Relaxed structures: Ga2GeO5

In Ga2GeO5, one O atom in 20 (site 2 of 4) was replaced by P, S or Se. All runs used one cell of 32 atoms, in which the atoms and the lattice relaxed.

Ga2GeO5 (Pnnm), relaxed in HSE06:
{"group": "Pnnm", "cell": {"a": 8.133, "b": 8.296, "c": 5.844}, "sites": [["Ga", "4e", 0, 0, 0.2436], ["Ga", "4g", 0.1303, 0.36, 0], ["Ge", "4g", 0.2459, 0.7503, 0], ["O", "4g", 0.0707, 0.1366, 0.5], ["O", "4g", 0.0725, 0.1368, 0], ["O", "4g", 0.1, 0.5982, 0], ["O", "8h", 0.2295, 0.8719, 0.2437]]}

Ga2GeO5 (Pnnm), relaxed in r2SCAN+rVV10:
{"group": "Pnnm", "cell": {"a": 8.085, "b": 8.261, "c": 5.835}, "sites": [["Ga", "4e", 0, 0, 0.2438], ["Ga", "4g", 0.1307, 0.3603, 0], ["Ge", "4g", 0.2469, 0.752, 0], ["O", "4g", 0.0677, 0.1395, 0.5], ["O", "4g", 0.0753, 0.1366, 0], ["O", "4g", 0.1006, 0.5985, 0], ["O", "8h", 0.2286, 0.8744, 0.2439]]}

P substituting for O (site 2 of 4) in Ga2GeO5 (Pnnm), 1 in 20, spin-polarized, relaxed in HSE06:
32
Lattice="0.0532 -0.0003 5.7576 8.863 -0.2644 0.0749 -0.2692 8.0935 0.0023" pbc="T T T"
Ga 1.441 2.679 0.1
Ge 1.979 5.864 0.171
P 0.514 4.454 1.207
O 2.259 7.157 1.3
Ga 8.509 0.011 1.428
O 6.951 1.19 1.429
O 2.797 2.477 1.434
Ga 4.321 3.877 1.476
O 6.1 4.952 1.489
O 5.079 7.3 2.499
Ge 6.253 6.068 2.831
O 0.837 0.93 2.854
Ga 5.569 1.045 2.94
O 4.987 2.81 2.915
O 3.66 5.03 2.878
Ga 3.128 6.823 2.874
O 7.832 6.874 2.862
Ge 2.424 1.725 2.958
O 3.619 0.548 3.426
O 2.455 2.893 4.276
Ga 4.292 3.94 4.307
O 5.967 5.229 4.325
O 1.688 6.639 4.328
Ga 0.12 7.805 4.294
O 6.668 0.867 4.393
O 7.782 3.355 5.281
Ge 6.676 2.048 5.643
O 0.622 1.064 5.678
O 5.113 2.882 5.748
Ga 7.204 5.067 5.726
O 3.568 4.933 5.781
O 8.042 6.715 5.788

P substituting for O (site 2 of 4) in Ga2GeO5 (Pnnm), 1 in 20, spin-polarized, relaxed in PBEsol:
32
Lattice="0.0317 0.0278 5.8323 8.4328 -0.0739 0.0459 -0.084 8.0664 0.0411" pbc="T T T"
Ga 1.318 2.784 0.107
O 3.469 5.081 0.052
Ge 1.881 5.943 0.193
Ga 8.427 0.022 1.443
O 6.711 1.249 1.434
P 0.558 4.501 1.389
O 1.937 7.259 1.436
O 2.73 2.516 1.454
Ga 4.196 3.932 1.486
O 5.947 4.969 1.471
O 4.932 7.378 2.434
Ge 6.09 6.121 2.799
O 0.724 1.091 2.928
Ga 5.394 1.124 2.912
O 3.534 5.134 2.893
O 7.669 6.943 2.894
Ge 2.318 1.886 3.048
O 4.842 2.906 2.976
Ga 2.994 6.937 2.978
O 3.466 0.658 3.546
O 5.819 5.332 4.346
O 6.562 0.922 4.386
O 2.322 3.089 4.355
Ga 4.162 4.077 4.365
O 1.661 6.768 4.433
Ga -0.027 7.998 4.381
O 7.624 3.439 5.265
O 0.572 1.153 5.746
Ge 6.516 2.107 5.707
O 4.951 2.966 5.783
Ga 7.039 5.177 5.773
O 7.78 6.882 5.886

P substituting for O (site 2 of 4) in Ga2GeO5 (Pnnm), 1 in 20, spin-polarized, relaxed in r2SCAN:
32
Lattice="0.0418 0.0306 5.8038 8.4692 -0.0885 0.0601 -0.0984 8.0427 0.0448" pbc="T T T"
Ga 1.328 2.765 0.124
O 3.468 5.052 0.059
Ge 1.902 5.926 0.211
Ga 8.433 0.028 1.447
O 6.732 1.243 1.422
P 0.577 4.483 1.401
O 1.972 7.231 1.435
O 2.739 2.511 1.468
Ga 4.213 3.915 1.49
O 5.958 4.969 1.464
O 4.955 7.35 2.453
Ge 6.114 6.101 2.792
O 0.738 1.079 2.915
Ga 5.419 1.114 2.906
O 3.544 5.11 2.89
O 7.679 6.927 2.895
Ge 2.323 1.865 3.044
O 4.875 2.892 2.966
Ga 3.01 6.906 2.978
O 3.476 0.653 3.528
O 2.344 3.055 4.347
Ga 4.175 4.053 4.348
O 5.837 5.311 4.325
O 6.59 0.924 4.373
O 1.665 6.734 4.425
Ga -0.023 7.967 4.367
O 7.634 3.423 5.256
O 0.605 1.14 5.722
Ge 6.531 2.105 5.677
Ga 7.056 5.152 5.742
O 4.973 2.954 5.762
O 7.797 6.845 5.874

P substituting for O (site 2 of 4) in Ga2GeO5 (Pnnm), 1 in 20, spin-polarized, relaxed in r2SCAN+rVV10:
32
Lattice="0.0509 0.0029 5.7501 8.6292 -0.1808 0.0732 -0.1876 8.0324 0.0062" pbc="T T T"
O 3.479 4.979 0.04
Ga 1.37 2.723 0.115
Ge 1.927 5.878 0.205
P 0.531 4.454 1.336
O 2.128 7.191 1.349
Ga 8.37 0.05 1.44
O 6.812 1.229 1.421
O 2.768 2.464 1.425
Ga 4.254 3.869 1.465
O 6.01 4.904 1.464
O 4.993 7.281 2.417
Ge 6.152 6.039 2.792
O 0.77 1.003 2.869
Ga 5.461 1.062 2.911
O 4.915 2.831 2.923
O 3.581 5.037 2.859
Ga 3.059 6.826 2.899
O 7.732 6.843 2.85
Ge 2.362 1.781 2.98
O 3.532 0.592 3.493
O 2.377 2.974 4.281
Ga 4.211 3.97 4.303
O 5.868 5.238 4.31
O 1.664 6.63 4.34
Ga 0.085 7.815 4.289
O 6.603 0.844 4.351
O 7.702 3.352 5.188
Ge 6.587 2.047 5.601
O 0.607 1.092 5.664
O 5.024 2.877 5.71
Ga 7.12 5.056 5.697
O 7.876 6.739 5.798

S substituting for O (site 2 of 4) in Ga2GeO5 (Pnnm), 1 in 20, relaxed in HSE06:
32
Lattice="0.0534 0.0048 5.7795 8.4375 -0.1046 0.0755 -0.108 8.2439 0.0079" pbc="T T T"
Ga 1.103 2.889 0.044
Ge 2.075 6.196 0.175
S 0.678 4.869 1.205
O 2.276 7.451 1.339
O 6.532 1.201 1.442
O 2.51 2.698 1.428
Ga 8.14 0.077 1.461
Ga 4.149 4.017 1.493
O 5.966 5.085 1.505
O 4.968 7.438 2.702
O 0.679 1.042 2.897
O 4.77 2.93 2.929
O 3.579 5.212 2.907
Ge 6.132 6.16 2.882
Ga 3.083 7.054 2.945
O 7.655 7.077 2.888
Ga 5.279 1.113 2.957
Ge 2.22 1.929 2.967
O 3.408 0.72 3.381
O 2.224 3.096 4.299
Ga 4.178 4.094 4.32
Ga 0.053 8.107 4.343
O 6.441 0.942 4.389
O 5.99 5.239 4.352
O 1.746 6.923 4.38
O 7.637 3.308 5.415
Ge 6.409 2.09 5.681
O 0.567 1.127 5.755
O 4.9 2.999 5.766
O 3.547 5.151 5.799
Ga 7.189 5.198 5.831
O 7.72 7.036 5.828

S substituting for O (site 2 of 4) in Ga2GeO5 (Pnnm), 1 in 20, relaxed in PBEsol:
32
Lattice="0.032 0.0211 5.8226 8.2994 -0.0481 0.0458 -0.0521 8.1804 0.0311" pbc="T T T"
Ga 1.128 2.89 0.059
O 3.464 5.178 0.054
Ge 1.978 6.158 0.202
S 0.669 4.774 1.311
O 6.525 1.235 1.442
O 2.546 2.652 1.439
O 2.01 7.436 1.433
Ga 8.23 0.049 1.456
Ga 4.115 4.003 1.5
O 5.903 5.02 1.495
O 4.885 7.441 2.541
Ge 6.037 6.155 2.844
O 0.648 1.113 2.941
Ga 5.248 1.131 2.921
O 3.534 5.226 2.917
O 7.588 7.047 2.902
Ge 2.215 1.969 3.031
O 4.725 2.939 2.966
Ga 2.998 7.05 2.995
O 3.373 0.728 3.491
O 2.217 3.172 4.349
O 6.398 0.913 4.399
Ga 4.121 4.131 4.363
O 5.856 5.31 4.376
O 1.691 6.898 4.435
Ga 8.232 8.09 4.436
O 7.545 3.37 5.311
Ge 6.37 2.104 5.709
O 0.55 1.161 5.776
O 4.835 3.001 5.788
Ga 7.081 5.209 5.839
O 7.661 7.02 5.882

S substituting for O (site 2 of 4) in Ga2GeO5 (Pnnm), 1 in 20, relaxed in r2SCAN:
32
Lattice="0.0416 0.0175 5.7924 8.3328 -0.0644 0.0592 -0.0683 8.1825 0.0259" pbc="T T T"
O 3.47 5.157 0.047
Ga 1.125 2.882 0.062
Ge 2.016 6.161 0.205
S 0.67 4.792 1.278
O 6.522 1.223 1.432
O 2.543 2.658 1.439
O 2.087 7.423 1.414
Ga 8.185 0.066 1.455
Ga 4.13 3.998 1.499
O 5.914 5.036 1.49
O 4.911 7.422 2.594
Ge 6.068 6.143 2.846
O 0.654 1.097 2.916
Ga 5.253 1.119 2.923
O 4.759 2.932 2.949
O 3.539 5.207 2.91
O 7.6 7.046 2.894
Ge 2.209 1.951 3.007
Ga 3.019 7.035 2.986
O 3.378 0.73 3.451
O 2.225 3.139 4.325
Ga 4.134 4.109 4.339
O 6.424 0.922 4.38
O 5.895 5.277 4.353
O 1.704 6.891 4.418
Ga 8.278 8.063 4.424
O 7.566 3.341 5.326
Ge 6.374 2.099 5.679
O 0.576 1.146 5.753
O 4.853 2.99 5.764
Ga 7.113 5.196 5.817
O 7.653 7.019 5.856

S substituting for O (site 2 of 4) in Ga2GeO5 (Pnnm), 1 in 20, relaxed in r2SCAN+rVV10:
32
Lattice="0.0361 0.0258 5.7835 8.2761 -0.0523 0.0514 -0.0566 8.1255 0.0379" pbc="T T T"
Ga 1.132 2.867 0.072
O 3.445 5.145 0.063
Ge 1.97 6.111 0.224
S 0.658 4.731 1.332
O 6.52 1.237 1.43
O 2.554 2.623 1.439
O 1.998 7.386 1.44
Ga 8.204 0.054 1.451
Ga 4.108 3.974 1.497
O 5.878 4.99 1.483
O 4.871 7.392 2.519
Ge 6.022 6.117 2.822
O 0.647 1.116 2.923
Ga 5.236 1.122 2.899
O 3.508 5.19 2.902
O 7.559 7.001 2.894
Ge 2.206 1.954 3.022
O 4.737 2.923 2.954
Ga 2.987 7.005 2.995
O 3.361 0.727 3.486
O 2.22 3.154 4.328
Ga 4.107 4.106 4.339
O 5.829 5.283 4.346
O 6.385 0.905 4.371
O 1.674 6.842 4.423
Ga 8.206 8.031 4.42
O 7.527 3.348 5.263
O 0.577 1.151 5.734
Ge 6.352 2.097 5.664
O 4.828 2.981 5.75
Ga 7.06 5.171 5.796
O 7.618 6.974 5.859

Se substituting for O (site 2 of 4) in Ga2GeO5 (Pnnm), 1 in 20, relaxed in HSE06:
32
Lattice="-0.0662 -0.0096 5.7599 8.5709 -0.1492 -0.0942 -0.1568 8.2163 -0.0153" pbc="T T T"
Ga 7.185 5.128 -0.054
O 7.769 6.947 -0.056
O 0.511 1.107 0.042
O 4.928 2.97 0.011
O 3.501 5.083 -0.023
Ge 6.449 2.077 0.114
O 7.67 3.292 0.417
O 6.444 0.905 1.377
Ga 4.171 4.046 1.447
O 5.957 5.215 1.406
O 1.681 6.841 1.394
Ga 0.025 8.016 1.44
O 2.212 3.039 1.481
O 3.412 0.669 2.365
Ga 5.298 1.083 2.806
Ge 2.218 1.865 2.809
O 4.767 2.887 2.839
Ga 3.06 6.998 2.829
O 0.668 0.988 2.889
O 3.564 5.165 2.855
Ge 6.109 6.122 2.88
O 7.645 7.022 2.87
O 4.949 7.398 3.092
Ga 8.155 0.052 4.302
O 6.585 1.196 4.32
Ga 4.143 3.97 4.271
O 5.936 5.047 4.258
O 2.535 2.617 4.351
Se 0.563 4.776 4.363
O 2.284 7.405 4.444
Ge 2.019 6.127 5.566
Ga 1.096 2.828 5.708

Se substituting for O (site 2 of 4) in Ga2GeO5 (Pnnm), 1 in 20, relaxed in PBEsol:
32
Lattice="-0.0419 -0.0246 5.8067 8.3846 -0.0805 -0.0604 -0.0885 8.1777 -0.0367" pbc="T T T"
O 7.672 6.962 -0.066
O 4.866 2.963 0.04
O 3.466 5.129 -0.045
Ga 7.086 5.155 -0.022
O 0.52 1.124 0.06
Ge 6.407 2.081 0.138
O 7.593 3.339 0.534
O 6.436 0.876 1.428
O 5.852 5.261 1.435
O 1.643 6.833 1.388
Ga -0.092 8.078 1.439
O 2.208 3.109 1.482
Ga 4.113 4.076 1.456
O 3.375 0.676 2.306
Ge 2.214 1.901 2.8
Ga 2.98 7.002 2.823
O 0.637 1.057 2.895
Ga 5.259 1.09 2.88
O 4.732 2.892 2.851
O 3.539 5.183 2.893
O 7.574 7.002 2.911
Ge 6.015 6.112 2.962
O 4.876 7.409 3.261
Ga 4.11 3.952 4.316
Se 0.589 4.703 4.313
O 5.869 4.993 4.324
Ga 8.18 0.036 4.357
O 6.548 1.214 4.375
O 2.569 2.577 4.39
O 2.061 7.412 4.401
Ge 1.955 6.115 5.59
Ga 1.113 2.836 5.75

Se substituting for O (site 2 of 4) in Ga2GeO5 (Pnnm), 1 in 20, relaxed in r2SCAN:
32
Lattice="-0.0588 -0.0154 5.7632 8.4914 -0.1241 -0.0839 -0.132 8.1805 -0.0236" pbc="T T T"
O 7.704 6.937 -0.066
O 0.528 1.107 0.048
O 4.899 2.953 0.025
O 3.481 5.09 -0.035
Ga 7.141 5.12 -0.038
Ge 6.428 2.073 0.136
O 7.638 3.3 0.482
O 6.451 0.88 1.399
Ga 4.136 4.044 1.445
O 5.902 5.221 1.412
O 1.649 6.815 1.383
Ga -0.026 8.02 1.435
O 2.213 3.061 1.473
O 3.391 0.67 2.318
Ga 5.279 1.08 2.828
Ge 2.212 1.871 2.795
O 4.763 2.881 2.833
Ga 3.023 6.981 2.808
O 0.649 1.02 2.885
O 3.541 5.155 2.86
Ge 6.066 6.1 2.906
O 7.609 6.994 2.877
O 4.916 7.382 3.158
Ga 8.141 0.055 4.309
O 6.567 1.21 4.333
Ga 4.13 3.95 4.276
Se 0.563 4.731 4.315
O 5.897 5.009 4.277
O 2.556 2.589 4.354
O 2.198 7.397 4.409
Ge 1.988 6.11 5.549
Ga 1.103 2.825 5.702

Se substituting for O (site 2 of 4) in Ga2GeO5 (Pnnm), 1 in 20, relaxed in r2SCAN+rVV10:
32
Lattice="-0.0462 -0.0331 5.7692 8.3567 -0.0809 -0.0663 -0.0895 8.1186 -0.0487" pbc="T T T"
O 7.632 6.906 -0.087
O 4.855 2.94 0.035
Ga 7.054 5.112 -0.017
O 0.543 1.111 0.065
Ge 6.386 2.07 0.139
O 7.564 3.318 0.549
O 6.417 0.863 1.414
Ga 4.097 4.049 1.437
O 5.814 5.238 1.424
O 1.621 6.771 1.355
Ga 8.25 7.938 1.35
O 2.212 3.085 1.459
O 3.36 0.667 2.27
Ge 2.204 1.881 2.765
O 4.741 2.871 2.821
Ga 2.963 6.948 2.777
O 0.635 1.057 2.872
Ga 5.246 1.077 2.867
O 3.506 5.14 2.867
Ge 5.992 6.072 2.948
O 7.539 6.951 2.875
O 4.853 7.354 3.25
Ga 8.174 0.025 4.323
O 6.543 1.209 4.347
O 2.578 2.537 4.349
Ga 4.098 3.916 4.278
Se 0.568 4.636 4.251
O 5.836 4.959 4.298
O 2.018 7.345 4.344
Ge 1.932 6.053 5.528
Ga 1.122 2.801 5.695
O 3.397 5.066 5.709
